Relaxed structures from a DFT study of interstitial Na at the I1 stacking fault on (0001) in InN (P63mc)

They can include metastable forms and reference structures, such as a clean host or a free molecule. Learned potentials proposed many of the starting structures, and made any amorphous part.

A guest at one site (In108N108Na, charge +1), relaxed in r2SCAN:
217
Lattice="10.6427 -6.1446 0 0 12.2892 0 -1.7738 1.0241 25.7689" pbc="T T T"
In 8.868 -3.071 -0.002
In 0 0 0
In 3.549 0 0
In 7.099 0.001 -0.002
In 10.641 0.002 -0.002
In 1.774 3.074 0
In 5.324 3.073 -0.001
In 8.869 3.07 -0.002
In 3.55 6.147 -0.002
In 7.093 6.146 -0.002
In 1.775 9.215 -0.001
In 5.323 9.214 -0.002
N 5.322 -3.073 2.163
N 8.87 -3.072 2.162
N 0.001 0.001 2.163
N 3.548 0 2.163
N 7.097 0.001 2.163
N 1.774 3.073 2.163
N 5.322 3.073 2.163
N 8.869 3.072 2.163
N 0 6.145 2.162
N 3.549 6.145 2.163
N 7.096 6.145 2.162
N 1.775 9.217 2.163
In 7.097 -4.096 2.856
In 1.774 -1.023 2.856
In 5.323 -1.024 2.854
In 8.87 -1.024 2.856
In 0.001 2.049 2.856
In 3.548 2.049 2.856
In 7.096 2.048 2.857
In 1.774 5.121 2.854
In 5.323 5.121 2.856
In 8.87 5.121 2.854
In 0.001 8.193 2.856
In 3.549 8.193 2.857
N 7.098 -4.096 5.023
N 1.774 -1.022 5.022
N 5.321 -1.023 5.021
N 8.871 -1.025 5.023
N 0.001 2.049 5.023
N 3.547 2.049 5.022
N 7.096 2.049 5.024
N 1.774 5.119 5.022
N 5.323 5.122 5.022
N 8.871 5.122 5.022
N 0.001 8.192 5.022
N 3.549 8.193 5.024
In 5.324 -3.071 5.709
In 8.871 -3.073 5.715
In 0.001 0.002 5.714
In 3.548 0.001 5.711
In 7.097 -0.002 5.709
In 1.773 3.072 5.714
In 5.32 3.073 5.709
In 8.871 3.074 5.709
In 0.001 6.144 5.711
In 3.548 6.143 5.709
In 7.097 6.146 5.711
In 1.773 9.219 5.709
N 5.326 -3.071 7.879
N 8.873 -3.074 7.885
N 0.001 0.004 7.885
N 3.546 0.002 7.881
N 7.097 -0.003 7.879
N 1.772 3.071 7.885
N 5.318 3.073 7.879
N 8.872 3.076 7.879
N 0.001 6.142 7.881
N 3.547 6.141 7.879
N 7.099 6.146 7.881
N 1.772 9.22 7.879
In 7.096 2.049 8.55
In 3.549 8.193 8.55
In 7.098 -4.095 8.569
In 1.773 -1.022 8.569
In 5.32 -1.022 8.562
In 8.871 -1.026 8.569
In 0.001 2.049 8.579
In 3.546 2.049 8.569
In 1.774 5.119 8.569
In 5.325 5.122 8.562
In 8.872 5.123 8.569
In 0.001 8.19 8.562
N 7.099 -4.094 10.743
N 1.772 -1.023 10.743
N 5.316 -1.02 10.734
N 8.869 -1.027 10.743
N 7.096 2.049 10.717
N 3.546 2.051 10.743
N 1.776 5.118 10.743
N 5.328 5.125 10.734
N 8.873 5.122 10.743
N 0.001 8.186 10.734
N 3.549 8.193 10.717
N 0.001 2.049 10.756
In 8.869 -3.071 11.439
In 0.001 -0.001 11.439
In 3.545 0.003 11.429
In 7.092 0.007 11.407
In 1.776 3.073 11.439
In 5.33 3.073 11.407
In 8.866 3.066 11.407
In 0.001 6.141 11.429
In 7.1 6.147 11.429
In 3.552 6.152 11.407
In 1.779 9.211 11.407
In 5.315 9.217 11.407
N 8.86 -3.066 13.632
N 3.539 0.006 13.613
N 7.085 0.018 13.585
N 1.784 3.078 13.632
N 5.343 3.074 13.585
N 8.86 3.054 13.585
N 0.001 6.134 13.613
N 3.56 6.163 13.585
N 7.105 6.15 13.613
N 1.784 9.198 13.585
N 5.301 9.218 13.585
N 0.001 12.278 13.632
In 7.059 -2.027 14.239
In 3.585 4.118 14.239
In 0.001 10.199 14.239
In 8.872 -5.119 14.318
In 1.772 1.026 14.318
In 5.314 1.034 14.291
In 8.865 1.013 14.291
In 0.001 4.093 14.318
In 7.108 4.099 14.291
In 1.779 7.157 14.291
In 5.33 7.179 14.291
In 3.536 10.243 14.291
N 6.98 -1.981 16.412
N 3.664 4.163 16.412
N 0.001 10.108 16.412
N 8.915 -5.094 16.514
N 5.293 1.049 16.466
N 8.863 0.987 16.466
N 1.729 1.051 16.514
N 0.001 4.044 16.514
N 7.132 4.11 16.466
N 1.781 7.131 16.466
N 5.351 7.193 16.466
N 3.512 10.254 16.466
In 8.698 -2.973 17.056
In 1.946 3.172 17.056
In 0.001 12.091 17.056
In 3.527 0.013 17.166
In 7.06 0.037 17.167
In 8.856 3.023 17.167
In 5.371 3.085 17.167
In 0.001 6.12 17.166
In 3.584 6.181 17.167
In 7.117 6.157 17.166
In 1.788 9.168 17.167
In 5.273 9.23 17.167
Na 0.001 2.048 18.261
N 5.329 -3.077 19.333
N 8.882 -3.079 19.297
N 0.001 0.015 19.297
N 3.574 -0.015 19.335
N 7.104 -0.003 19.333
N 1.762 3.065 19.297
N 5.315 3.068 19.333
N 8.869 3.081 19.333
N 3.541 6.141 19.333
N 7.07 6.13 19.335
N 0.001 6.175 19.335
N 1.775 9.226 19.333
In 7.106 -2.054 20.032
In 5.335 1.021 20.039
In 8.866 1.038 20.039
In 3.538 4.091 20.032
In 7.086 4.087 20.039
In 1.778 7.182 20.039
In 5.309 7.166 20.039
In 3.558 10.231 20.039
In 0.001 10.253 20.032
In 1.839 0.987 20.087
In 0.001 4.171 20.087
In 8.805 7.132 20.086
N 3.55 -2.049 22.203
N 7.099 -2.05 22.196
N 1.78 1.021 22.227
N 5.324 1.023 22.203
N 8.87 1.027 22.203
N 0.001 4.104 22.226
N 3.545 4.095 22.196
N 7.094 4.095 22.203
N 1.774 7.171 22.203
N 5.32 7.168 22.203
N 8.864 7.165 22.226
N 0.001 10.245 22.196
In 5.324 -3.074 22.902
In 8.865 -3.069 22.914
In 3.562 -0.008 22.918
In 7.098 -0.001 22.902
In 1.779 3.075 22.915
In 5.32 3.071 22.902
In 8.869 3.075 22.902
In 3.546 6.144 22.902
In 7.082 6.137 22.918
In 0.001 6.161 22.918
In 1.775 9.22 22.902
In 0.001 12.284 22.915
N 5.323 -3.072 25.066
N 8.87 -3.072 25.073
N 0.001 0 25.073
N 3.551 -0.001 25.076
N 7.097 0 25.066
N 1.775 3.073 25.073
N 5.321 3.072 25.066
N 8.87 3.074 25.066
N 0.001 6.147 25.076
N 3.548 6.144 25.066
N 7.094 6.144 25.076
N 1.774 9.218 25.066

A guest at one site (In108N108Na, charge +1), relaxed in r2SCAN:
217
Lattice="10.6427 -6.1446 0 0 12.2892 0 -1.7738 1.0241 25.7689" pbc="T T T"
In 1.774 3.068 -0.002
In 3.547 6.141 -0.002
In 5.32 9.212 -0.002
In 0 12.287 -0.002
N 8.87 -3.078 2.166
N 3.547 0.002 2.162
N 7.096 -0.002 2.164
N 1.774 3.069 2.169
N 5.32 3.069 2.168
N 8.868 3.066 2.164
N 0.004 6.138 2.165
N 3.547 6.14 2.169
N 7.09 6.138 2.162
N 1.776 9.213 2.166
N 5.319 9.213 2.167
N -0.001 12.287 2.167
In 1.776 -1.025 2.843
In 5.319 -1.025 2.841
In 8.871 -1.027 2.843
In 8.865 5.117 2.841
In 0.001 8.186 2.843
In 7.094 8.186 2.843
In 0.002 2.046 2.854
In 3.547 2.047 2.857
In 7.093 2.045 2.852
In 1.776 5.115 2.857
In 5.319 5.116 2.857
In 3.547 8.187 2.854
N 1.778 -1.022 5.013
N 5.317 -1.022 5.012
N 8.876 -1.028 5.013
N 0.001 2.045 5.029
N 3.547 2.049 5.032
N 7.094 2.045 5.028
N 1.778 5.114 5.032
N 5.317 5.114 5.032
N 8.862 5.117 5.012
N 0.003 8.182 5.013
N 3.547 8.187 5.029
N 7.092 8.182 5.013
In 5.326 -3.069 5.687
In 8.86 -3.075 5.687
In 3.548 -0.001 5.708
In 7.098 -0.012 5.687
In 1.774 3.068 5.718
In 5.321 3.068 5.717
In 8.877 3.069 5.687
In 0.003 6.139 5.708
In 3.547 6.14 5.718
In 7.092 6.138 5.708
In 1.768 9.22 5.687
In -0.004 12.277 5.687
N 5.332 -3.056 7.858
N 8.845 -3.078 7.858
N 3.547 0.005 7.884
N 7.108 -0.025 7.858
N 1.762 3.061 7.904
N 5.333 3.061 7.904
N 8.892 3.066 7.858
N 0.008 6.135 7.884
N 7.087 6.135 7.884
N 3.547 6.153 7.904
N 1.762 9.233 7.858
N -0.013 12.264 7.858
In -0.04 2.02 8.497
In 7.135 2.02 8.497
In 3.548 8.234 8.497
In 1.769 -1.015 8.558
In 5.326 -1.015 8.558
In 8.878 -1.04 8.558
In 3.548 2.047 8.583
In 1.777 5.114 8.583
In 5.318 5.114 8.583
In 8.859 5.105 8.558
In 0.014 8.185 8.558
In 7.081 8.185 8.558
N 8.907 -1.062 10.733
N 1.764 -0.98 10.733
N 5.331 -0.98 10.733
N -0.147 1.958 10.673
N 7.242 1.958 10.673
N 8.831 5.082 10.733
N 0.048 8.171 10.733
N 7.047 8.171 10.733
N 3.548 8.357 10.673
N 3.548 2.102 10.772
N 1.825 5.086 10.772
N 5.27 5.086 10.772
In 1.555 2.94 11.329
In 5.54 2.94 11.33
In 3.548 6.392 11.329
In 8.802 -3.095 11.443
In 5.34 -3.011 11.443
In 7.144 -0.055 11.443
In 3.548 0.029 11.44
In 8.936 3.049 11.443
In 0.03 6.122 11.44
In 7.065 6.122 11.44
In 1.755 9.278 11.443
In -0.049 12.235 11.443
Na 3.548 4.092 12.169
N 8.871 -3.08 13.612
N 3.547 0 13.614
N 7.096 -0.002 13.612
N 1.819 3.093 13.572
N 5.276 3.093 13.572
N 8.866 3.064 13.612
N 0.005 6.136 13.614
N 3.547 6.087 13.572
N 7.09 6.136 13.614
N 1.777 9.21 13.612
N 5.318 9.21 13.612
N -0.001 12.287 13.612
In 7.095 -2.054 14.325
In 3.547 -2.045 14.32
In 1.775 1.036 14.307
In 5.32 1.036 14.307
In 8.876 1.014 14.32
In 0.016 4.083 14.306
In 7.079 4.083 14.307
In 1.788 7.153 14.306
In 5.307 7.153 14.307
In 8.861 7.159 14.32
In 0 10.235 14.325
In 3.547 4.09 14.605
N 7.095 -2.053 16.485
N 1.773 1.026 16.477
N 5.321 1.026 16.477
N 8.871 1.018 16.485
N 0.006 4.088 16.477
N 7.089 4.088 16.477
N 1.78 7.16 16.477
N 5.315 7.16 16.477
N 8.866 7.162 16.485
N 0 10.236 16.485
N 3.547 10.239 16.485
N 3.547 4.091 16.679
In 8.868 -3.077 17.18
In 3.547 -0.001 17.182
In 7.095 -0.006 17.18
In 1.731 3.043 17.248
In 5.364 3.043 17.249
In 8.869 3.067 17.18
In 0.003 6.138 17.181
In 7.092 6.138 17.181
In 3.547 6.189 17.248
In 1.773 9.213 17.18
In 5.321 9.213 17.18
In -0.001 12.284 17.18
N 8.869 -3.076 19.345
N 3.547 -0.003 19.348
N 7.094 -0.004 19.346
N 8.868 3.069 19.346
N 0.001 6.14 19.347
N 7.094 6.14 19.348
N 1.773 9.212 19.345
N 5.322 9.212 19.346
N 0.001 12.285 19.346
N 1.764 3.062 19.395
N 5.331 3.062 19.395
N 3.547 6.152 19.395
In 7.095 -2.052 20.044
In 8.867 1.021 20.043
In 8.87 7.165 20.043
In 0 10.237 20.044
In 3.547 10.235 20.043
In 1.773 1.007 20.065
In 5.322 1.007 20.064
In -0.012 4.098 20.064
In 3.547 4.092 20.057
In 7.106 4.098 20.064
In 1.763 7.171 20.063
In 5.332 7.171 20.065
N 7.095 -2.052 22.21
N 1.773 1.016 22.226
N 5.321 1.016 22.226
N 8.868 1.02 22.21
N -0.004 4.095 22.224
N 3.547 4.093 22.221
N 7.098 4.095 22.226
N 1.77 7.167 22.224
N 5.324 7.167 22.226
N 8.869 7.165 22.21
N 0 10.237 22.21
N 3.547 10.236 22.21
In 5.321 -3.072 22.91
In 8.866 -3.078 22.909
In 3.547 -0.008 22.915
In 7.098 -0.006 22.91
In 1.772 3.069 22.909
In 5.321 3.068 22.909
In 8.872 3.067 22.91
In -0.003 6.142 22.914
In 3.546 6.142 22.909
In 7.098 6.143 22.915
In 1.773 9.216 22.909
In -0.004 12.283 22.91
N 8.869 -3.076 25.076
N 3.547 -0.005 25.08
N 7.097 -0.005 25.077
N 1.773 3.07 25.076
N 5.32 3.069 25.076
N 8.87 3.068 25.077
N 0 6.141 25.08
N 3.545 6.141 25.076
N 7.096 6.141 25.08
N 1.774 9.213 25.076
N 5.321 9.215 25.077
N -0.002 12.285 25.077
In 7.096 -2.053 25.765
In 1.773 1.023 25.762
In 5.322 1.021 25.763
In 3.546 4.093 25.766
In 7.095 4.091 25.763
In -1.772 7.164 25.765
In 5.318 7.164 25.762
In 0.001 10.237 25.765
